Relaxed crystal structures

Dy2Se3 (Pnma), relaxed in r2SCAN:
{"group": "Pnma", "cell": {"a": 11.1, "b": 4.01, "c": 10.984}, "sites": [["Dy", "4c", 0.0126, 0.25, 0.1871], ["Dy", "4c", 0.1929, 0.25, 0.5026], ["Se", "4c", 0.1187, 0.25, 0.9441], ["Se", "4c", 0.2742, 0.25, 0.1945], ["Se", "4c", 0.4546, 0.25, 0.8737]]}

DyWN3 (Pna21), relaxed in r2SCAN:
{"group": "Pna2_1", "cell": {"a": 5.639, "b": 5.418, "c": 7.855}, "sites": [["Dy", "4a", 0.0598, 0.9867, 0.25], ["W", "4a", 0.03, 0.4874, 0.0198], ["N", "4a", 0.4775, 0.0931, 0.2482], ["N", "4a", 0.2921, 0.7012, 0.0474], ["N", "4a", 0.6951, 0.3009, 0.9495]]}

DyTaN2S (P3m1), relaxed in r2SCAN:
{"group": "P3m1", "cell": {"a": 3.645, "c": 6.44}, "sites": [["S", "1a", 0, 0, 0], ["Dy", "1b", "1/3", "2/3", 0.3109], ["N", "1b", "1/3", "2/3", 0.685], ["Ta", "1c", "2/3", "1/3", 0.7205], ["N", "1c", "2/3", "1/3", 0.4213]]}

DyHfN2I (P3m1), relaxed in r2SCAN:
{"group": "P3m1", "cell": {"a": 3.755, "c": 7.843}, "sites": [["I", "1a", 0, 0, 0], ["Dy", "1b", "1/3", "2/3", 0.307], ["N", "1b", "1/3", "2/3", 0.6278], ["Hf", "1c", "2/3", "1/3", 0.6328], ["N", "1c", "2/3", "1/3", 0.3799]]}

CaDy14SnS24 (R3), relaxed in r2SCAN:
{"group": "R3", "cell": {"a": 6.874, "c": 73.72}, "sites": [["Sn", "3a", 0, 0, 0.0375], ["Dy", "3a", 0, 0, 0.0882], ["Dy", "3a", 0, 0, 0.1633], ["Dy", "3a", 0, 0, 0.2127], ["Dy", "3a", 0, 0, 0.2869], ["Dy", "3a", 0, 0, 0.3378], ["Dy", "3a", 0, 0, 0.412], ["Dy", "3a", 0, 0, 0.4626], ["Ca", "3a", 0, 0, 0.5369], ["Dy", "3a", 0, 0, 0.5866], ["Dy", "3a", 0, 0, 0.6615], ["Dy", "3a", 0, 0, 0.7131], ["Dy", "3a", 0, 0, 0.7879], ["Dy", "3a", 0, 0, 0.8379], ["Dy", "3a", 0, 0, 0.9123], ["Dy", "3a", 0, 0, 0.9625], ["S", "9b", 0.2875, -0.0061, 0.0609], ["S", "9b", 0.7085, 0.0136, 0.1872], ["S", "9b", 0.3002, 0.0022, 0.314], ["S", "9b", 0.6941, -0.0093, 0.4356], ["S", "9b", 0.3095, 0.0031, 0.5637], ["S", "9b", 0.6842, -0.0201, 0.6883], ["S", "9b", 0.3035, -0.0018, 0.8111], ["S", "9b", 0.7005, 0.0066, 0.9391]]}

Dy2S3 (Pnma), relaxed in r2SCAN:
{"group": "Pnma", "cell": {"a": 7.307, "b": 3.875, "c": 15.169}, "sites": [["Dy", "4c", 0.7663, 0.25, 0.5425], ["Dy", "4c", 0.1398, 0.25, 0.2048], ["S", "4c", 0.011, 0.25, 0.3928], ["S", "4c", 0.1521, 0.25, 0.7815], ["S", "4c", 0.877, 0.25, 0.9321]]}

DyZrNS2 (C2/m), relaxed in r2SCAN:
{"group": "C2/m", "cell": {"a": 6.447, "b": 11.272, "c": 16.134, "beta": 90.36}, "sites": [["N", "4i", 0.3341, 0, 0.0538], ["N", "8j", 0.3331, 0.3337, 0.0522], ["Zr", "4i", 0.6682, 0, 0.0783], ["Zr", "8j", 0.6676, 0.3328, 0.0789], ["S", "4i", -0.0005, 0, 0.1939], ["S", "8j", 0.0043, 0.3298, 0.1938], ["Dy", "8j", 0.3378, 0.3355, 0.2953], ["S", "4i", 0.6719, 0, 0.3981], ["S", "8j", 0.6679, 0.3246, 0.398], ["Dy", "4h", 0, 0.3379, 0.5]]}

Dy14MgZrSe6S18 (C2), relaxed in r2SCAN:
{"group": "C2", "cell": {"a": 6.708, "b": 12.329, "c": 25.552, "beta": 93.53}, "sites": [["Zr", "2a", 0, 0.344, 0], ["Dy", "2a", 0, 0.6594, 0], ["Dy", "4c", 0.3792, 0.3453, 0.1247], ["Dy", "4c", 0.3794, 0.6598, 0.1249], ["Dy", "4c", 0.7581, 0.3444, 0.2492], ["Dy", "4c", 0.7587, 0.6584, 0.2492], ["Dy", "4c", 0.1355, 0.3416, 0.3737], ["Dy", "4c", 0.1376, 0.6594, 0.3727], ["Mg", "2b", 0, 0.8361, 0.5], ["Dy", "2b", 0, 0.1622, 0.5], ["S", "4c", 0.6777, 0.9955, 0.0577], ["S", "4c", 0.7, 0.3136, 0.0589], ["S", "4c", 0.6809, 0.6991, 0.058], ["S", "4c", 0.0691, 0.0019, 0.1811], ["S", "4c", 0.0674, 0.3104, 0.183], ["S", "4c", 0.0658, 0.6925, 0.1821], ["S", "4c", 0.4489, 0.0011, 0.3052], ["S", "4c", 0.4447, 0.3102, 0.307], ["S", "4c", 0.4448, 0.692, 0.3069], ["Se", "4c", 0.8326, -0.0005, 0.4331], ["Se", "4c", 0.8117, 0.3243, 0.4353], ["Se", "4c", 0.8224, 0.6828, 0.4365]]}

CaDy14ZrSe6S18 (C2), relaxed in r2SCAN:
{"group": "C2", "cell": {"a": 6.728, "b": 12.379, "c": 25.68, "beta": 93.47}, "sites": [["Zr", "2a", 0, 0.3443, 0], ["Dy", "2a", 0, 0.6593, 0], ["Dy", "4c", 0.3793, 0.3457, 0.1237], ["Dy", "4c", 0.3793, 0.6598, 0.124], ["Dy", "4c", 0.759, 0.3448, 0.2472], ["Dy", "4c", 0.7582, 0.6581, 0.2473], ["Dy", "4c", 0.1373, 0.3414, 0.3705], ["Dy", "4c", 0.1349, 0.6606, 0.3702], ["Ca", "2b", 0, 0.8394, 0.5], ["Dy", "2b", 0, 0.1615, 0.5], ["S", "4c", 0.6773, 0.9956, 0.0573], ["S", "4c", 0.7001, 0.313, 0.0584], ["S", "4c", 0.681, 0.7, 0.0576], ["S", "4c", 0.0689, 0.0022, 0.1797], ["S", "4c", 0.0676, 0.3098, 0.1816], ["S", "4c", 0.0657, 0.6934, 0.1807], ["S", "4c", 0.449, 0.0011, 0.3028], ["S", "4c", 0.4446, 0.3103, 0.3045], ["S", "4c", 0.4438, 0.6926, 0.3044], ["Se", "4c", 0.8218, 0.0027, 0.4309], ["Se", "4c", 0.8199, 0.3201, 0.4327], ["Se", "4c", 0.8121, 0.677, 0.4316]]}

CaDy16HfSe7S20 (Cm), relaxed in r2SCAN:
{"group": "Cm", "cell": {"a": 13.23, "b": 5.354, "c": 34.517, "beta": 93.88}, "sites": [["Hf", "2a", 0.6874, 0, 0.0382], ["Dy", "2a", 0.806, 0, 0.1462], ["Dy", "2a", 0.9205, 0, 0.2581], ["Dy", "2a", 0.0308, 0, 0.3704], ["Dy", "2a", 0.1412, 0, 0.482], ["Dy", "2a", 0.2562, 0, 0.5907], ["Dy", "2a", 0.3667, 0, 0.7027], ["Dy", "2a", 0.4781, 0, 0.8149], ["Dy", "2a", 0.5876, 0, 0.9277], ["Dy", "2a", 0.4139, 0, 0.071], ["Dy", "2a", 0.5231, 0, 0.182], ["Dy", "2a", 0.6342, 0, 0.2945], ["Dy", "2a", 0.7439, 0, 0.4073], ["Ca", "2a", 0.8536, 0, 0.5171], ["Dy", "2a", 0.9685, 0, 0.6268], ["Dy", "2a", 0.0808, 0, 0.7388], ["Dy", "2a", 0.1914, 0, 0.8509], ["Dy", "2a", 0.303, 0, 0.9632], ["S", "2a", 0.0106, 0.5, 0.003], ["S", "2a", 0.1109, 0.5, 0.1028], ["Se", "2a", 0.2195, 0.5, 0.2161], ["Se", "2a", 0.3312, 0.5, 0.3278], ["Se", "2a", 0.442, 0.5, 0.4397], ["Se", "2a", 0.558, 0.5, 0.5562], ["Se", "2a", 0.6693, 0.5, 0.6689], ["Se", "2a", 0.7808, 0.5, 0.781], ["Se", "2a", 0.8914, 0.5, 0.8933], ["S", "2a", 0.7187, 0.5, 0.0351], ["S", "2a", 0.8382, 0.5, 0.14], ["S", "2a", 0.9487, 0.5, 0.2501], ["S", "2a", 0.0592, 0.5, 0.3626], ["S", "2a", 0.163, 0.5, 0.4742], ["S", "2a", 0.2839, 0.5, 0.5931], ["S", "2a", 0.3979, 0.5, 0.7026], ["S", "2a", 0.5086, 0.5, 0.8147], ["S", "2a", 0.6213, 0.5, 0.9267], ["S", "2a", 0.3673, 0.5, 0.0705], ["S", "2a", 0.4916, 0.5, 0.1811], ["S", "2a", 0.6031, 0.5, 0.2941], ["S", "2a", 0.7138, 0.5, 0.4072], ["S", "2a", 0.8213, 0.5, 0.5205], ["S", "2a", 0.9423, 0.5, 0.6341], ["S", "2a", 0.0524, 0.5, 0.7463], ["S", "2a", 0.1632, 0.5, 0.8588], ["S", "2a", 0.2693, 0.5, 0.9732]]}

CaDy16HfSe8S19 (Cm), relaxed in r2SCAN:
{"group": "Cm", "cell": {"a": 13.234, "b": 5.368, "c": 34.524, "beta": 93.91}, "sites": [["Hf", "2a", 0.6846, 0, 0.0384], ["Dy", "2a", 0.8059, 0, 0.1465], ["Dy", "2a", 0.9204, 0, 0.2583], ["Dy", "2a", 0.0309, 0, 0.3705], ["Dy", "2a", 0.1414, 0, 0.482], ["Dy", "2a", 0.2565, 0, 0.5906], ["Dy", "2a", 0.3671, 0, 0.7024], ["Dy", "2a", 0.4786, 0, 0.8145], ["Dy", "2a", 0.5883, 0, 0.9275], ["Dy", "2a", 0.4151, 0, 0.0718], ["Dy", "2a", 0.5226, 0, 0.1825], ["Dy", "2a", 0.6338, 0, 0.2947], ["Dy", "2a", 0.7437, 0, 0.4074], ["Ca", "2a", 0.8536, 0, 0.5171], ["Dy", "2a", 0.9685, 0, 0.6267], ["Dy", "2a", 0.081, 0, 0.7385], ["Dy", "2a", 0.1913, 0, 0.8506], ["Dy", "2a", 0.3042, 0, 0.9624], ["S", "2a", 0.0079, 0.5, 0.0028], ["S", "2a", 0.1096, 0.5, 0.1036], ["Se", "2a", 0.2192, 0.5, 0.2164], ["Se", "2a", 0.331, 0.5, 0.328], ["Se", "2a", 0.442, 0.5, 0.4398], ["Se", "2a", 0.5582, 0.5, 0.5561], ["Se", "2a", 0.6696, 0.5, 0.6687], ["Se", "2a", 0.7811, 0.5, 0.7808], ["Se", "2a", 0.8919, 0.5, 0.8928], ["Se", "2a", 0.7095, 0.5, 0.036], ["S", "2a", 0.8378, 0.5, 0.1405], ["S", "2a", 0.9482, 0.5, 0.2506], ["S", "2a", 0.059, 0.5, 0.3629], ["S", "2a", 0.163, 0.5, 0.4743], ["S", "2a", 0.284, 0.5, 0.5929], ["S", "2a", 0.398, 0.5, 0.7024], ["S", "2a", 0.5087, 0.5, 0.8143], ["S", "2a", 0.6216, 0.5, 0.9262], ["S", "2a", 0.3658, 0.5, 0.0707], ["S", "2a", 0.4912, 0.5, 0.1815], ["S", "2a", 0.603, 0.5, 0.2944], ["S", "2a", 0.7139, 0.5, 0.4073], ["S", "2a", 0.8216, 0.5, 0.5204], ["S", "2a", 0.9426, 0.5, 0.6339], ["S", "2a", 0.0528, 0.5, 0.746], ["S", "2a", 0.1634, 0.5, 0.8586], ["S", "2a", 0.2684, 0.5, 0.9733]]}

CaDy16ZrSe9S18 (P1), relaxed in r2SCAN:
{"group": "P1", "cell": {"a": 7.099, "b": 7.099, "c": 28.97, "alpha": 89.04, "beta": 89.05, "gamma": 123.34}, "sites": [["Zr", "1a", 0.6561, 0.3454, 0.0002], ["Dy", "1a", 0.3421, 0.6597, -0.0002], ["Dy", "1a", 0.989, 0.683, 0.1092], ["Dy", "1a", 0.6771, 0.9955, 0.1095], ["Dy", "1a", 0.3277, 0.0114, 0.2183], ["Dy", "1a", 0.0076, 0.3299, 0.2185], ["Dy", "1a", 0.6754, 0.3546, 0.33], ["Dy", "1a", 0.3497, 0.6754, 0.3298], ["Ca", "1a", 0.988, 0.6699, 0.4442], ["Dy", "1a", 0.6686, 0.9889, 0.4445], ["Dy", "1a", 0.3035, 0.9836, 0.5585], ["Dy", "1a", 0.9835, 0.3083, 0.5588], ["Dy", "1a", 0.6482, 0.3271, 0.6702], ["Dy", "1a", 0.325, 0.6514, 0.6701], ["Dy", "1a", 0.9907, 0.6747, 0.782], ["Dy", "1a", 0.6719, 0.9941, 0.7819], ["Dy", "1a", 0.3186, 0.0125, 0.891], ["Dy", "1a", 0.0069, 0.3245, 0.8907], ["S", "1a", 0.662, 0.6525, 0.0499], ["S", "1a", 0.3685, 0.992, 0.0512], ["S", "1a", 0.9597, 0.3629, 0.0505], ["S", "1a", 0.0004, 0.0053, 0.1586], ["S", "1a", 0.6936, 0.3113, 0.1598], ["S", "1a", 0.3061, 0.6954, 0.1588], ["Se", "1a", 0.3528, 0.3551, 0.2674], ["S", "1a", 0.032, 0.6484, 0.27], ["S", "1a", 0.6445, 0.0347, 0.27], ["Se", "1a", 0.6744, 0.6806, 0.382], ["Se", "1a", 0.3555, 0.9946, 0.3848], ["Se", "1a", 0.9898, 0.3449, 0.3838], ["Se", "1a", 0.9797, 0.986, 0.5053], ["Se", "1a", 0.6639, 0.3022, 0.503], ["Se", "1a", 0.3125, 0.6686, 0.5039], ["Se", "1a", 0.3044, 0.3067, 0.6204], ["S", "1a", 0.0083, 0.6254, 0.6174], ["S", "1a", 0.6224, 0.0115, 0.6175], ["Se", "1a", 0.6548, 0.6576, 0.7302], ["S", "1a", 0.3536, 0.9688, 0.7296], ["S", "1a", 0.9666, 0.3571, 0.7296], ["S", "1a", 0.9963, 1.0008, 0.8405], ["S", "1a", 0.6907, 0.3083, 0.8396], ["S", "1a", 0.3064, 0.6955, 0.8405], ["S", "1a", 0.3481, 0.3396, 0.949], ["S", "1a", 0.0102, 0.6333, 0.948], ["S", "1a", 0.6387, 0.0418, 0.9487]]}

DyTaN2Se (P3m1), relaxed in r2SCAN:
{"group": "P3m1", "cell": {"a": 3.671, "c": 6.683}, "sites": [["Se", "1a", 0, 0, 0], ["Dy", "1b", "1/3", "2/3", 0.3221], ["N", "1b", "1/3", "2/3", 0.68], ["Ta", "1c", "2/3", "1/3", 0.7137], ["N", "1c", "2/3", "1/3", 0.4242]]}
